Relaxed structures from a DFT study of interstitial C near the interface of SiO2 on 4H-SiC(11-20)

They can include metastable forms and reference structures, such as a clean host or a free molecule. Learned potentials proposed many of the starting structures, and made any amorphous part.

A periodic cell (C81H4O57Si106, charge -2), relaxed in r2SCAN:
248
Lattice="10.6618 0 0 0 10.0772 0 0.455 0.5969 26.1351" pbc="T T T"
C 8.113 2.133 0.521
Si 2.807 0.165 0.612
C 2.835 2.091 0.574
C 4.547 7.093 0.649
C 6.42 9.541 0.601
Si 8.124 0.227 0.711
Si 4.577 5.208 0.72
Si 6.337 7.648 0.66
C 1.085 9.528 0.748
Si 1.03 2.648 0.757
Si 6.339 2.74 0.767
C 0.936 4.545 0.77
C 6.341 4.612 0.812
Si 9.924 5.37 0.788
C 10.049 7.237 0.76
Si 1.169 7.686 0.899
Si 5.45 0.16 2.15
Si 9.027 2.746 2.132
Si 0.13 0.188 2.217
Si 3.702 2.684 2.179
C 3.687 4.568 2.237
C 7.266 7.126 2.218
Si 3.723 7.731 2.245
Si 9.042 7.789 2.24
C 3.676 9.632 2.186
C 9.015 9.677 2.231
C 0.127 2.071 2.251
C 5.467 2.053 2.254
C 9.031 4.635 2.267
Si 1.913 5.178 2.284
Si 7.252 5.243 2.304
C 1.983 7.048 2.377
Si 2.802 0.183 3.737
C 2.798 2.075 3.734
C 8.138 2.104 3.716
C 6.356 9.634 3.719
Si 8.126 0.212 3.761
Si 1.016 2.695 3.786
Si 6.355 2.699 3.779
C 1.018 4.577 3.814
C 6.352 4.59 3.807
Si 4.58 5.217 3.778
Si 9.911 5.231 3.805
C 4.608 7.116 3.773
C 9.911 7.13 3.786
Si 1.032 7.737 3.828
Si 6.375 7.752 3.757
C 1.029 9.626 3.756
Si 0.134 0.177 5.304
Si 5.468 0.186 5.281
C 0.131 2.072 5.319
C 5.466 2.077 5.311
Si 3.689 2.699 5.287
Si 9.018 2.71 5.29
C 3.691 4.588 5.312
C 9.019 4.596 5.329
Si 1.915 5.221 5.336
Si 7.242 5.225 5.332
C 1.92 7.113 5.348
C 7.249 7.122 5.307
Si 3.696 7.741 5.306
Si 9.023 7.753 5.318
C 3.689 9.63 5.288
C 9.015 9.641 5.299
Si 2.8 0.183 6.836
Si 8.127 0.188 6.835
C 2.798 2.077 6.828
C 8.127 2.082 6.834
C 4.581 7.117 6.838
Si 6.356 7.746 6.842
C 1.021 9.632 6.847
C 6.351 9.633 6.827
Si 1.019 2.702 6.858
Si 6.35 2.702 6.851
C 1.026 4.591 6.867
C 6.353 4.591 6.863
Si 4.578 5.224 6.85
Si 9.912 5.226 6.858
C 9.91 7.122 6.855
Si 1.025 7.745 6.866
C 5.459 2.077 8.389
C 10.789 2.081 8.399
Si 3.681 2.701 8.373
Si 9.015 2.706 8.379
C 3.69 4.589 8.387
C 9.023 4.594 8.388
Si 1.915 5.223 8.402
Si 7.246 5.226 8.394
C 1.914 7.119 8.402
C 7.246 7.119 8.376
Si 3.692 7.743 8.375
Si 9.02 7.747 8.388
C 3.684 9.629 8.377
C 9.013 9.635 8.382
Si 5.459 10.257 8.374
Si 10.793 10.266 8.39
C 2.787 2.072 9.901
C 8.119 2.081 9.919
Si 1.014 2.705 9.945
Si 6.343 2.702 9.935
C 1.028 4.593 9.942
C 6.361 4.591 9.929
Si 4.583 5.219 9.923
Si 9.915 5.227 9.92
C 4.585 7.112 9.9
C 9.918 7.121 9.921
Si 1.03 7.746 9.94
Si 6.36 7.745 9.908
C 1.012 9.636 9.93
C 6.343 9.634 9.918
Si 2.791 10.255 9.918
Si 8.123 10.262 9.919
Si 3.667 2.695 11.432
C 7.272 7.12 11.436
Si 3.696 7.729 11.431
C 5.443 2.081 11.479
C 10.772 2.095 11.504
Si 9.002 2.707 11.459
C 3.695 4.578 11.457
C 9.034 4.595 11.453
Si 1.928 5.229 11.482
Si 7.255 5.223 11.457
C 1.922 7.121 11.474
Si 9.045 7.753 11.46
C 3.675 9.618 11.464
C 9.004 9.639 11.457
Si 5.44 10.267 11.46
Si 10.78 10.271 11.474
C 2.734 2.05 12.91
C 4.634 7.055 12.903
Si 6.375 7.752 12.947
C 8.08 2.062 12.989
Si 6.327 2.701 13.038
C 6.374 4.583 13.01
Si 4.591 5.177 13.003
Si 9.951 5.249 12.968
C 9.947 7.131 13.004
Si 1.07 7.761 13.042
C 0.995 9.636 13.008
C 6.305 9.642 12.99
Si 2.76 10.246 13.004
Si 8.085 10.24 12.993
Si 1.017 2.743 13.054
C 1.082 4.641 13.052
Si 3.564 2.606 14.436
Si 8.977 2.748 14.429
Si 3.826 7.698 14.406
C 9.039 4.629 14.472
Si 7.288 5.309 14.483
C 7.257 7.166 14.483
Si 9.013 7.721 14.528
C 3.707 9.539 14.503
C 8.992 9.576 14.476
Si 10.71 10.228 14.521
C 5.353 2.045 14.567
C 10.72 2.053 14.566
C 3.722 4.507 14.583
Si 1.991 5.352 14.612
C 2.056 7.23 14.583
Si 5.442 10.223 14.585
H 8.504 9.948 15.385
H 2.862 2.091 15.626
O 4.744 7.243 15.71
O 6.44 4.995 15.841
O 0.953 5.07 15.832
O 9.692 6.946 15.849
O 6.192 9.448 15.833
O 3.094 9.486 15.847
O 5.451 2.697 15.886
Si 10.012 5.343 15.916
Si 6.275 7.795 15.948
O 0.595 9.507 15.863
O 8.457 2.356 15.952
O 0.346 2.471 15.96
Si 4.983 4.296 15.981
Si 1.798 8.43 16.106
Si 9.698 2.836 16.916
O 9.581 4.45 17.207
O 4.341 4.654 17.398
O 6.909 7.386 17.379
O 1.711 7.733 17.523
O 9.757 2.095 18.303
O 10.519 8.813 18.686
Si 6.774 8.048 18.867
O 5.232 8.508 18.884
Si 4.495 4.434 18.983
O 7.891 9.207 19.002
Si 1.193 7.964 19.2
O 3.846 3.028 19.363
O 6.056 4.43 19.364
O 1.294 6.356 19.645
O 2.61 8.662 19.616
O 4.174 0.574 19.694
Si 9.354 9.232 19.747
Si 9.296 2.151 19.848
O 3.74 5.581 19.798
Si 4.107 9.06 19.897
O 7.775 2.628 19.994
O 7.047 7.1 20.137
O 1.755 1.831 20.279
Si 3.375 1.813 20.284
O 9.471 0.663 20.352
Si 6.869 3.792 20.608
O 10.212 3.157 20.712
Si 2.373 5.749 20.673
O 0.588 8.228 20.996
O 1.833 4.327 21.242
C 9.908 8.3 21.192
Si 1.042 2.918 21.257
O 7.717 4.945 21.333
O 4.521 8.625 21.404
Si 7.089 6.41 21.599
O 5.864 3.238 21.723
O 3.711 1.894 21.866
O 2.909 6.589 21.975
O 5.563 6.328 22.166
Si 4.301 7.335 22.354
Si 5.049 2.244 22.675
O 7.975 7.109 22.745
O 1.027 2.319 22.774
Si 9.059 8.342 22.773
O 5.929 0.939 22.975
O 8.072 9.611 23.127
Si 7.235 0.663 23.898
O 8.094 2.05 23.928
O 4.328 7.859 23.889
O 10.114 8.203 24.025
O 4.618 2.95 24.055
Si 0.878 3.147 24.145
O 10.062 3.797 24.053
O 2.255 4.022 24.321
O 7.606 4.581 24.432
Si 8.66 3.324 24.742
Si 3.665 3.681 25.115
Si 3.944 8.345 25.365
Si 10.301 8.971 25.412
O 6.496 10.488 25.36
O 4.318 5.117 25.537
Si 7.772 5.815 25.502
O 7.448 7.433 25.475
O 0.974 9.946 25.52
O 3.868 9.988 25.471
O 9.167 10.128 25.535
O 0.781 2.464 25.619
H 6.03 2.894 25.741
O 9.38 5.667 25.688
O 2.462 7.741 25.722
H 1.916 5.542 26.036

A periodic cell (C81H4O57Si106), relaxed in r2SCAN:
248
Lattice="10.6618 0 0 0 10.0772 0 0.455 0.5969 26.1351" pbc="T T T"
C 8.099 2.108 0.523
Si 2.808 0.161 0.626
C 2.82 2.082 0.589
C 6.421 9.515 0.64
Si 8.12 0.21 0.722
Si 4.574 5.188 0.719
C 4.554 7.079 0.668
C 10.053 7.228 0.734
Si 6.346 7.622 0.677
Si 1.017 2.637 0.766
Si 6.328 2.726 0.77
C 0.935 4.535 0.777
C 6.339 4.598 0.821
Si 9.924 5.357 0.779
C 1.092 9.52 0.764
Si 1.179 7.674 0.889
Si 9.02 2.731 2.134
Si 0.129 0.176 2.228
Si 5.45 0.151 2.173
Si 3.696 2.672 2.187
C 3.686 4.555 2.239
C 7.275 7.108 2.229
Si 9.05 7.773 2.233
C 3.677 9.619 2.199
C 9.019 9.659 2.232
C 5.46 2.04 2.26
C 0.119 2.059 2.26
C 9.03 4.623 2.264
Si 1.913 5.165 2.287
Si 7.251 5.225 2.311
Si 3.721 7.715 2.255
C 1.984 7.036 2.372
C 2.794 2.062 3.741
C 8.134 2.091 3.719
C 6.36 9.618 3.731
Si 2.802 0.17 3.75
Si 8.13 0.198 3.76
Si 1.013 2.684 3.793
Si 6.351 2.685 3.783
C 1.019 4.565 3.817
C 6.351 4.574 3.815
Si 4.58 5.202 3.782
Si 9.912 5.215 3.803
C 4.614 7.102 3.778
C 9.918 7.117 3.782
Si 1.038 7.722 3.824
Si 6.382 7.734 3.768
C 1.03 9.612 3.766
Si 0.135 0.171 5.31
Si 5.466 0.17 5.287
C 0.129 2.062 5.325
C 5.464 2.063 5.315
Si 3.686 2.686 5.293
Si 9.018 2.696 5.291
C 3.689 4.576 5.317
C 9.021 4.583 5.329
Si 1.915 5.206 5.338
Si 7.244 5.211 5.336
C 1.924 7.102 5.348
C 7.256 7.107 5.311
Si 3.702 7.727 5.31
Si 9.027 7.737 5.315
C 3.69 9.616 5.293
C 9.016 9.628 5.3
Si 2.8 0.171 6.837
Si 8.129 0.176 6.84
C 2.796 2.065 6.834
C 8.127 2.07 6.835
C 4.587 7.104 6.842
Si 6.361 7.731 6.842
C 6.353 9.619 6.831
Si 1.019 2.69 6.863
Si 6.35 2.69 6.854
C 1.025 4.578 6.871
C 6.355 4.579 6.865
Si 4.581 5.209 6.855
Si 9.913 5.213 6.86
C 9.917 7.109 6.851
Si 1.031 7.731 6.869
C 1.022 9.619 6.85
C 5.46 2.067 8.391
C 10.79 2.069 8.405
Si 3.682 2.689 8.376
Si 9.014 2.694 8.384
C 3.692 4.578 8.392
C 9.023 4.582 8.391
Si 1.917 5.21 8.405
Si 7.248 5.212 8.395
C 1.921 7.107 8.4
C 7.253 7.107 8.375
Si 3.696 7.728 8.376
Si 9.027 7.733 8.385
C 3.686 9.617 8.376
C 9.015 9.622 8.379
Si 5.462 10.25 8.374
Si 10.792 10.253 8.391
C 2.788 2.063 9.905
C 8.121 2.07 9.923
Si 6.345 2.692 9.935
C 1.031 4.581 9.945
C 6.361 4.58 9.932
Si 4.586 5.208 9.929
Si 9.918 5.213 9.923
C 4.592 7.102 9.899
C 9.924 7.108 9.918
Si 1.033 7.734 9.933
Si 6.367 7.732 9.906
C 1.013 9.626 9.932
C 6.346 9.622 9.912
Si 2.791 10.247 9.917
Si 8.124 10.251 9.916
Si 1.014 2.694 9.952
Si 3.669 2.685 11.438
C 7.281 7.108 11.428
Si 3.703 7.718 11.428
Si 5.442 10.258 11.448
C 5.445 2.072 11.478
C 10.774 2.085 11.514
Si 9.004 2.696 11.463
C 3.698 4.567 11.467
C 9.036 4.584 11.456
Si 1.931 5.214 11.482
Si 7.259 5.212 11.461
C 1.93 7.108 11.462
Si 9.052 7.739 11.456
C 3.677 9.609 11.456
C 9.007 9.626 11.453
Si 10.782 10.262 11.476
C 2.737 2.043 12.92
C 4.647 7.043 12.898
Si 6.383 7.745 12.932
C 8.085 2.052 12.994
Si 6.332 2.695 13.033
C 6.379 4.576 13.015
Si 4.598 5.165 13.014
Si 9.953 5.234 12.973
C 9.957 7.117 12.999
Si 1.074 7.747 13.015
C 0.997 9.623 13.011
C 6.303 9.636 12.976
Si 2.76 10.24 12.991
Si 8.083 10.232 12.986
Si 1.019 2.73 13.068
C 1.085 4.626 13.056
Si 3.567 2.605 14.446
Si 8.974 2.734 14.445
Si 3.853 7.689 14.396
C 9.038 4.614 14.478
Si 7.292 5.307 14.487
C 2.074 7.211 14.542
C 7.266 7.166 14.463
Si 9.024 7.704 14.522
C 3.713 9.529 14.48
C 8.987 9.56 14.467
Si 10.696 10.22 14.515
C 10.72 2.037 14.59
C 5.355 2.051 14.556
C 3.73 4.506 14.613
Si 1.992 5.331 14.613
Si 5.438 10.238 14.558
H 8.497 9.936 15.373
H 2.877 2.082 15.64
O 4.77 7.277 15.725
O 0.958 5.057 15.837
O 9.699 6.924 15.848
O 3.062 9.479 15.814
O 6.199 9.493 15.807
O 5.489 2.69 15.875
O 6.451 5.016 15.856
Si 10.01 5.312 15.926
Si 6.306 7.847 15.906
O 0.56 9.47 15.869
O 8.447 2.33 15.963
O 0.337 2.417 16.002
Si 5.013 4.281 16.008
Si 1.782 8.409 15.975
Si 9.678 2.791 16.949
O 9.598 4.406 17.215
O 7.03 7.546 17.315
O 1.643 7.615 17.369
O 4.449 4.594 17.476
O 9.663 2.045 18.35
Si 7.256 8.12 18.812
O 8.591 9.054 18.947
Si 1.703 7.799 18.972
Si 4.614 4.318 19.052
O 3.263 8.116 19.238
O 5.883 8.864 19.224
O 3.999 2.892 19.403
O 0.599 8.911 19.388
O 6.171 4.363 19.493
O 8.69 6.065 19.491
O 3.907 10.494 19.589
Si 9.343 2.129 19.929
O 3.812 5.431 19.878
O 1.421 6.481 19.878
Si 4.422 9.016 19.881
C 7.764 6.722 19.962
Si 9.813 9.26 20.017
O 1.734 1.929 20.238
O 7.785 2.417 20.197
Si 3.335 1.728 20.272
O 9.755 0.702 20.531
O 10.222 3.241 20.698
Si 6.874 3.613 20.757
Si 2.516 5.709 20.8
Si 1.035 2.96 21.279
O 1.856 4.351 21.352
O 9.592 8.399 21.365
O 4.549 8.672 21.452
O 5.714 3.105 21.726
O 7.706 4.649 21.66
Si 7.293 6.202 21.756
O 3.652 1.667 21.858
O 3.067 6.576 22.062
O 5.73 6.419 22.152
Si 4.441 7.373 22.407
Si 4.94 2.11 22.706
O 1.017 2.312 22.774
O 8.216 6.905 22.892
Si 8.991 8.329 22.858
O 5.864 0.847 23.032
O 7.95 9.514 23.18
O 8.047 2 23.928
O 4.449 7.88 23.935
O 10.192 8.333 23.945
Si 7.173 0.626 23.952
O 10.022 3.747 24.042
O 4.512 2.862 24.056
Si 0.852 3.131 24.156
O 2.217 4.024 24.341
O 7.579 4.542 24.465
Si 8.628 3.278 24.745
Si 3.629 3.663 25.128
Si 3.974 8.352 25.392
Si 10.319 8.995 25.407
O 6.467 10.465 25.416
O 4.324 5.088 25.529
Si 7.776 5.792 25.513
O 7.456 7.418 25.485
O 0.979 9.971 25.538
O 3.874 9.992 25.485
O 9.149 10.114 25.531
O 0.759 2.455 25.632
H 6.007 2.883 25.746
O 9.388 5.651 25.673
O 2.481 7.748 25.705
H 1.918 5.529 26.042

A periodic cell (C81H4O57Si106, charge +2), relaxed in r2SCAN:
248
Lattice="10.6618 0 0 0 10.0772 0 0.455 0.5969 26.1351" pbc="T T T"
C 8.092 2.122 0.509
Si 2.792 0.17 0.628
C 2.799 2.093 0.594
C 6.407 9.535 0.638
Si 8.111 0.201 0.714
Si 4.548 5.209 0.725
C 4.545 7.096 0.661
C 10.03 7.23 0.698
Si 6.325 7.655 0.707
Si 1.002 2.65 0.778
Si 6.314 2.726 0.775
C 0.93 4.544 0.768
C 6.327 4.597 0.806
Si 9.925 5.358 0.782
C 1.073 9.529 0.753
Si 1.163 7.681 0.876
Si 0.121 0.183 2.229
Si 5.433 0.163 2.178
C 5.448 2.051 2.249
Si 3.68 2.684 2.195
Si 9.023 2.746 2.153
C 3.677 4.567 2.237
C 7.262 7.115 2.227
Si 9.04 7.779 2.225
C 3.664 9.631 2.193
C 9.009 9.668 2.215
C 0.108 2.068 2.262
C 9.021 4.635 2.257
Si 1.903 5.178 2.291
Si 7.244 5.235 2.326
Si 3.704 7.729 2.259
C 1.968 7.047 2.358
C 2.785 2.073 3.739
C 8.123 2.1 3.707
C 6.349 9.629 3.721
Si 2.791 0.181 3.754
Si 8.119 0.205 3.757
Si 1.006 2.694 3.801
Si 6.341 2.694 3.785
C 1.01 4.575 3.812
C 6.339 4.582 3.808
Si 4.567 5.215 3.788
Si 9.907 5.228 3.808
C 4.602 7.113 3.771
C 9.908 7.128 3.768
Si 1.028 7.733 3.822
Si 6.369 7.745 3.775
C 1.019 9.622 3.76
Si 0.126 0.181 5.311
Si 5.456 0.179 5.288
C 0.121 2.071 5.322
C 5.456 2.072 5.307
Si 3.677 2.696 5.297
Si 9.012 2.706 5.293
C 3.68 4.586 5.315
C 9.012 4.593 5.323
Si 1.907 5.216 5.342
Si 7.237 5.221 5.338
C 1.914 7.111 5.34
C 7.247 7.116 5.304
Si 3.69 7.737 5.311
Si 9.017 7.747 5.312
C 3.681 9.626 5.287
C 9.007 9.637 5.289
Si 2.791 0.18 6.837
Si 8.121 0.184 6.837
C 2.789 2.074 6.831
C 8.12 2.078 6.829
C 4.579 7.112 6.836
C 9.909 7.118 6.843
Si 6.353 7.74 6.839
C 1.014 9.628 6.846
C 6.346 9.627 6.823
Si 1.012 2.699 6.866
Si 6.344 2.699 6.852
C 1.017 4.586 6.869
C 6.347 4.587 6.86
Si 4.573 5.218 6.856
Si 9.906 5.222 6.861
Si 1.022 7.74 6.868
C 5.454 2.074 8.384
C 10.784 2.077 8.405
Si 3.676 2.697 8.375
Si 9.01 2.702 8.383
C 3.685 4.585 8.39
C 9.017 4.589 8.388
Si 1.911 5.219 8.406
Si 7.242 5.22 8.392
C 1.914 7.114 8.395
C 7.247 7.114 8.366
Si 3.688 7.737 8.372
Si 9.02 7.741 8.381
C 3.679 9.625 8.37
C 9.01 9.629 8.372
Si 5.454 10.258 8.368
Si 10.785 10.261 8.39
C 2.783 2.07 9.903
C 8.117 2.076 9.92
Si 6.341 2.698 9.927
C 1.026 4.588 9.947
C 6.356 4.586 9.929
Si 4.58 5.215 9.927
Si 9.914 5.219 9.921
C 4.587 7.108 9.893
C 9.92 7.114 9.913
Si 1.027 7.741 9.93
Si 6.361 7.739 9.894
C 1.008 9.633 9.931
C 6.343 9.627 9.903
Si 2.785 10.255 9.911
Si 8.119 10.258 9.911
Si 1.01 2.701 9.952
Si 3.663 2.692 11.433
C 7.28 7.112 11.413
Si 3.697 7.725 11.417
Si 9.05 7.745 11.448
C 3.673 9.616 11.448
C 9.005 9.63 11.448
Si 5.438 10.265 11.432
C 5.44 2.078 11.467
C 10.771 2.091 11.518
Si 9.002 2.701 11.459
C 3.692 4.573 11.469
C 9.033 4.589 11.457
Si 1.926 5.22 11.484
Si 7.256 5.217 11.455
C 1.925 7.114 11.461
Si 10.778 10.269 11.476
C 2.732 2.05 12.921
C 4.645 7.047 12.89
Si 6.378 7.751 12.9
C 8.082 2.055 12.993
Si 6.329 2.7 13.013
C 6.375 4.58 13.017
Si 4.594 5.17 13.011
Si 9.95 5.237 12.972
C 9.957 7.119 12.998
Si 1.072 7.754 13.011
C 0.994 9.63 13.018
C 6.305 9.639 12.96
Si 2.756 10.248 12.978
Si 8.086 10.236 12.977
Si 1.014 2.735 13.073
C 1.082 4.632 13.066
Si 3.564 2.612 14.442
Si 8.966 2.732 14.445
C 7.27 7.169 14.431
Si 3.846 7.699 14.375
C 5.354 2.061 14.53
C 9.032 4.614 14.485
Si 7.285 5.308 14.484
C 2.072 7.218 14.547
Si 9.03 7.708 14.512
C 3.716 9.539 14.46
C 8.989 9.563 14.468
Si 10.7 10.22 14.527
Si 5.432 10.259 14.518
C 10.713 2.039 14.608
C 3.73 4.514 14.629
Si 1.988 5.336 14.62
H 8.491 9.948 15.365
H 2.893 2.091 15.65
O 4.768 7.301 15.721
O 5.543 2.697 15.84
Si 6.294 7.88 15.808
O 3.067 9.514 15.795
O 6.198 9.524 15.786
O 0.952 5.071 15.853
O 6.444 5.062 15.875
Si 10.003 5.31 15.922
O 9.674 6.923 15.863
O 0.556 9.458 15.891
O 8.429 2.339 15.969
O 0.32 2.43 16.028
Si 5.03 4.268 16
Si 1.808 8.43 15.966
Si 9.652 2.799 16.955
O 9.583 4.421 17.24
O 7.086 7.665 17.241
O 1.773 7.654 17.387
O 4.509 4.473 17.518
O 9.581 2.028 18.357
Si 7.386 8.478 18.559
O 8.852 8.985 18.859
Si 4.736 3.994 19.027
Si 1.96 7.691 18.974
O 3.562 7.954 19.202
O 6.073 9.126 19.207
O 4.15 2.523 19.296
O 6.321 3.95 19.41
O 0.831 8.732 19.552
C 7.176 6.934 19.671
O 1.712 6.32 19.8
Si 9.433 2.017 19.953
O 4.011 5.036 20.019
Si 4.632 8.853 19.993
Si 10.021 9.15 20.046
O 3.867 10.219 20.123
O 6.527 6.231 20.236
O 1.794 1.88 20.253
Si 3.377 1.624 20.373
O 7.902 2.183 20.434
O 9.969 0.601 20.496
O 10.283 3.178 20.675
Si 6.988 3.445 20.799
Si 2.697 5.525 20.817
Si 1.079 2.896 21.302
O 9.504 8.284 21.308
O 1.865 4.294 21.416
O 5.081 8.162 21.381
O 7.833 4.607 21.59
O 3.648 1.894 21.939
O 5.841 3.15 21.863
O 3.243 6.427 22.057
Si 4.616 7.123 22.551
O 0.992 2.247 22.794
Si 4.973 2.16 22.785
Si 7.335 5.534 22.805
O 5.795 6.005 22.77
Si 8.963 8.282 22.84
O 8.265 6.823 22.938
O 5.837 0.831 23.022
O 7.914 9.472 23.144
Si 7.152 0.592 23.942
O 7.99 2.023 23.914
O 4.435 7.939 23.915
O 10.183 8.366 23.898
O 10.005 3.729 24
O 4.587 2.901 24.14
Si 0.86 3.112 24.151
O 2.229 3.993 24.313
O 7.58 4.728 24.289
Si 8.693 3.192 24.782
Si 3.619 3.677 25.16
Si 3.96 8.378 25.392
Si 10.306 9.012 25.379
O 6.453 10.46 25.404
O 4.296 5.118 25.532
O 7.472 7.462 25.502
O 0.952 9.999 25.524
O 3.863 10.015 25.477
O 9.12 10.13 25.49
O 0.717 2.486 25.637
Si 7.785 5.865 25.604
H 6.049 2.919 25.705
O 9.37 5.589 25.672
O 2.469 7.766 25.685
H 1.913 5.54 26.035

A periodic cell (C81H4O57Si106, charge +2), relaxed in r2SCAN:
248
Lattice="10.6618 0 0 0 10.0772 0 0.455 0.5969 26.1351" pbc="T T T"
C 2.744 2.068 0.543
Si 2.784 0.146 0.641
C 8.156 2.083 0.656
Si 6.368 2.746 0.708
C 0.88 4.53 0.747
C 6.338 4.616 0.746
Si 4.558 5.198 0.718
C 4.547 7.089 0.679
Si 6.325 7.683 0.719
C 6.391 9.563 0.651
Si 8.098 0.163 0.837
Si 0.96 2.653 0.763
Si 9.856 5.341 0.768
C 10.035 7.204 0.783
C 1.072 9.513 0.795
Si 1.169 7.66 0.914
Si 5.416 0.178 2.171
C 5.443 2.066 2.191
Si 3.661 2.677 2.172
Si 9.013 2.732 2.238
C 3.654 4.554 2.22
C 7.248 7.114 2.245
C 3.653 9.624 2.206
Si 0.115 0.158 2.267
C 0.099 2.047 2.254
C 8.998 4.619 2.272
Si 1.879 5.16 2.285
Si 7.222 5.227 2.293
Si 3.702 7.715 2.27
Si 9.031 7.749 2.284
C 9.012 9.631 2.295
C 1.967 7.026 2.386
C 2.775 2.058 3.725
C 6.326 9.624 3.724
Si 2.777 0.166 3.762
Si 8.097 0.187 3.803
C 8.097 2.081 3.75
Si 0.998 2.678 3.799
Si 6.314 2.689 3.767
C 0.989 4.556 3.808
C 6.315 4.574 3.787
Si 4.544 5.2 3.781
Si 9.884 5.212 3.819
C 4.586 7.099 3.783
C 9.896 7.104 3.811
Si 1.013 7.713 3.843
Si 6.35 7.735 3.784
C 1.009 9.603 3.785
Si 0.101 0.163 5.326
Si 5.429 0.167 5.289
C 0.096 2.054 5.315
C 5.429 2.059 5.294
Si 3.654 2.683 5.29
Si 8.982 2.691 5.315
C 3.654 4.57 5.307
C 8.983 4.575 5.328
Si 1.882 5.199 5.341
Si 7.208 5.206 5.328
C 7.222 7.103 5.313
Si 3.667 7.721 5.317
Si 8.993 7.728 5.338
C 3.658 9.61 5.295
C 8.983 9.617 5.321
C 1.893 7.092 5.355
Si 2.76 0.163 6.838
C 2.757 2.057 6.821
C 8.087 2.06 6.841
Si 6.311 2.683 6.846
C 6.315 4.57 6.85
C 4.549 7.095 6.839
Si 6.321 7.724 6.844
C 6.314 9.612 6.827
Si 8.089 0.167 6.854
Si 0.981 2.682 6.861
C 0.985 4.568 6.864
Si 4.542 5.202 6.851
Si 9.873 5.205 6.865
C 9.879 7.099 6.861
Si 0.992 7.721 6.876
C 0.985 9.61 6.855
C 5.415 2.057 8.378
C 10.745 2.059 8.396
Si 3.639 2.68 8.368
Si 8.971 2.684 8.387
C 3.647 4.567 8.38
C 8.978 4.571 8.387
Si 1.874 5.2 8.402
Si 7.204 5.202 8.386
C 1.877 7.095 8.399
C 7.209 7.096 8.37
Si 3.651 7.719 8.369
Si 8.982 7.723 8.39
C 3.642 9.606 8.371
C 8.972 9.611 8.384
Si 5.416 10.241 8.37
Si 10.747 10.243 8.393
C 2.74 2.05 9.892
C 8.072 2.057 9.918
Si 0.967 2.683 9.943
Si 6.296 2.678 9.925
C 0.982 4.569 9.938
C 6.311 4.565 9.918
Si 4.537 5.195 9.917
Si 9.871 5.201 9.918
C 4.543 7.088 9.885
C 9.875 7.095 9.919
Si 0.982 7.723 9.928
Si 6.316 7.72 9.893
C 0.965 9.614 9.93
C 6.298 9.609 9.908
Si 2.741 10.236 9.907
Si 8.074 10.24 9.915
Si 3.616 2.671 11.424
C 8.983 4.57 11.448
Si 7.205 5.194 11.443
C 7.227 7.091 11.411
Si 3.644 7.705 11.401
Si 8.995 7.726 11.448
C 3.624 9.594 11.443
C 8.955 9.611 11.45
Si 5.387 10.244 11.438
C 5.391 2.055 11.466
C 10.722 2.073 11.502
Si 8.953 2.683 11.452
C 3.643 4.551 11.452
Si 1.878 5.201 11.473
C 1.872 7.095 11.457
Si 10.729 10.252 11.468
C 2.683 2.028 12.906
C 4.585 7.023 12.864
Si 6.318 7.728 12.895
C 8.028 2.035 12.982
Si 6.274 2.671 13.021
C 1.028 4.614 13.05
C 6.318 4.551 12.995
Si 4.538 5.144 12.993
Si 9.898 5.22 12.96
C 9.891 7.103 12.998
Si 1.003 7.738 13
C 0.939 9.613 13.008
C 6.252 9.617 12.971
Si 2.705 10.229 12.97
Si 8.03 10.217 12.975
Si 0.965 2.716 13.052
Si 3.753 7.67 14.328
Si 3.508 2.581 14.435
Si 8.917 2.717 14.424
C 7.199 7.13 14.425
C 8.983 4.598 14.467
Si 7.234 5.27 14.453
C 1.99 7.204 14.529
Si 8.954 7.695 14.509
C 3.662 9.512 14.453
C 8.925 9.548 14.466
Si 10.637 10.21 14.508
C 5.301 2.025 14.56
C 10.663 2.028 14.575
C 3.666 4.487 14.598
Si 1.927 5.317 14.601
Si 5.388 10.208 14.551
H 8.433 9.934 15.366
H 2.816 2.065 15.632
O 4.63 7.204 15.661
O 6.389 5.004 15.826
O 0.89 5.078 15.838
Si 6.156 7.743 15.793
O 6.114 9.398 15.819
O 3.012 9.486 15.785
O 8.387 2.324 15.949
O 5.431 2.678 15.873
Si 9.94 5.31 15.909
O 9.59 6.921 15.871
Si 1.738 8.426 15.946
O 0.496 9.463 15.875
O 0.281 2.437 15.981
Si 4.95 4.268 15.979
Si 9.619 2.804 16.913
O 9.525 4.418 17.217
O 6.719 7.339 17.286
O 1.657 7.692 17.39
O 4.406 4.606 17.459
O 8.402 9.385 18.221
O 9.614 2.047 18.315
Si 7.064 8.312 18.453
Si 1.959 7.829 18.949
Si 4.698 4.287 19
O 3.562 7.941 19.151
C 8.993 8.722 19.172
O 4.369 2.744 19.31
O 5.949 9.044 19.263
O 6.253 4.507 19.402
O 8.279 7.693 19.52
O 1.141 9.13 19.538
O 3.729 10.406 19.592
Si 9.379 2.226 19.887
O 3.773 5.208 19.93
O 1.525 6.561 19.855
Si 4.454 9.036 19.91
Si 3.502 1.77 20.228
O 1.94 2.18 20.189
O 7.852 2.561 20.255
Si 10.407 9.402 20.259
O 9.881 0.809 20.502
O 10.312 3.347 20.564
Si 6.964 3.841 20.701
Si 2.559 5.751 20.822
Si 1.098 3.098 21.208
O 7.842 4.962 21.449
O 1.763 4.531 21.5
O 4.627 8.737 21.473
O 10.22 8.627 21.626
O 3.93 1.722 21.784
O 5.845 3.429 21.788
O 3.151 6.654 22.024
O 5.796 6.494 22.168
Si 4.509 7.433 22.432
Si 7.281 5.987 22.558
O 8.318 7.19 22.572
Si 5.146 2.284 22.678
O 1.034 2.373 22.679
Si 9.2 8.466 22.874
O 6.212 1.142 23.005
O 8.203 9.695 23.148
Si 7.409 0.737 24.01
O 4.551 2.897 24.037
Si 0.905 3.283 23.995
O 10.067 3.917 23.992
O 7.241 5.34 24.05
O 4.472 7.921 23.958
O 8.424 2.029 24.127
O 10.206 8.237 24.104
O 2.264 4.037 24.337
Si 9.359 2.899 25.108
Si 3.669 3.655 25.133
Si 3.967 8.367 25.415
O 6.546 10.531 25.391
O 0.499 2.551 25.512
O 4.31 5.092 25.532
Si 7.707 5.953 25.471
O 7.513 7.584 25.532
Si 10.306 8.98 25.509
O 3.879 10.007 25.498
H 6.156 2.913 25.614
O 0.941 10 25.575
O 9.139 10.107 25.622
O 9.285 5.594 25.664
O 2.468 7.765 25.712
H 1.87 5.528 26.019
